Relaxed crystal structures

BaIrN (P42/mmc), relaxed in r2SCAN+D3:
{"group": "P4_2/mmc", "cell": {"a": 3.768, "c": 8.653}, "sites": [["Ba", "2e", 0, 0, 0.25], ["Ir", "2b", 0.5, 0.5, 0], ["N", "2c", 0, 0.5, 0]]}

BaIrN (P4/mmm), relaxed in r2SCAN+D3:
{"group": "P4/mmm", "cell": {"a": 4.142, "c": 3.72}, "sites": [["Ba", "1c", 0.5, 0.5, 0], ["Ir", "1b", 0, 0, 0.5], ["N", "1a", 0, 0, 0]]}

SrIrN (P42/mmc), relaxed in r2SCAN+D3:
{"group": "P4_2/mmc", "cell": {"a": 3.745, "c": 7.833}, "sites": [["Sr", "2e", 0, 0, 0.25], ["Ir", "2b", 0.5, 0.5, 0], ["N", "2c", 0, 0.5, 0]]}

SrIrN (P4/mmm), relaxed in r2SCAN+D3:
{"group": "P4/mmm", "cell": {"a": 3.877, "c": 3.722}, "sites": [["Sr", "1c", 0.5, 0.5, 0], ["Ir", "1b", 0, 0, 0.5], ["N", "1a", 0, 0, 0]]}

BaOsN (P4/mmm), relaxed in r2SCAN+D3:
{"group": "P4/mmm", "cell": {"a": 4.147, "c": 3.747}, "sites": [["Ba", "1c", 0.5, 0.5, 0], ["Os", "1b", 0, 0, 0.5], ["N", "1a", 0, 0, 0]]}

BaRhN (P4/mmm), relaxed in r2SCAN+D3:
{"group": "P4/mmm", "cell": {"a": 4.112, "c": 3.733}, "sites": [["Ba", "1c", 0.5, 0.5, 0], ["Rh", "1b", 0, 0, 0.5], ["N", "1a", 0, 0, 0]]}

BaRhN (P4/mmm), relaxed in PBE+D3:
{"group": "P4/mmm", "cell": {"a": 4.1, "c": 3.742}, "sites": [["Ba", "1c", 0.5, 0.5, 0], ["Rh", "1b", 0, 0, 0.5], ["N", "1a", 0, 0, 0]]}

BaIrN (P4/mmm), relaxed in PBE+D3:
{"group": "P4/mmm", "cell": {"a": 4.126, "c": 3.732}, "sites": [["Ba", "1c", 0.5, 0.5, 0], ["Ir", "1b", 0, 0, 0.5], ["N", "1a", 0, 0, 0]]}
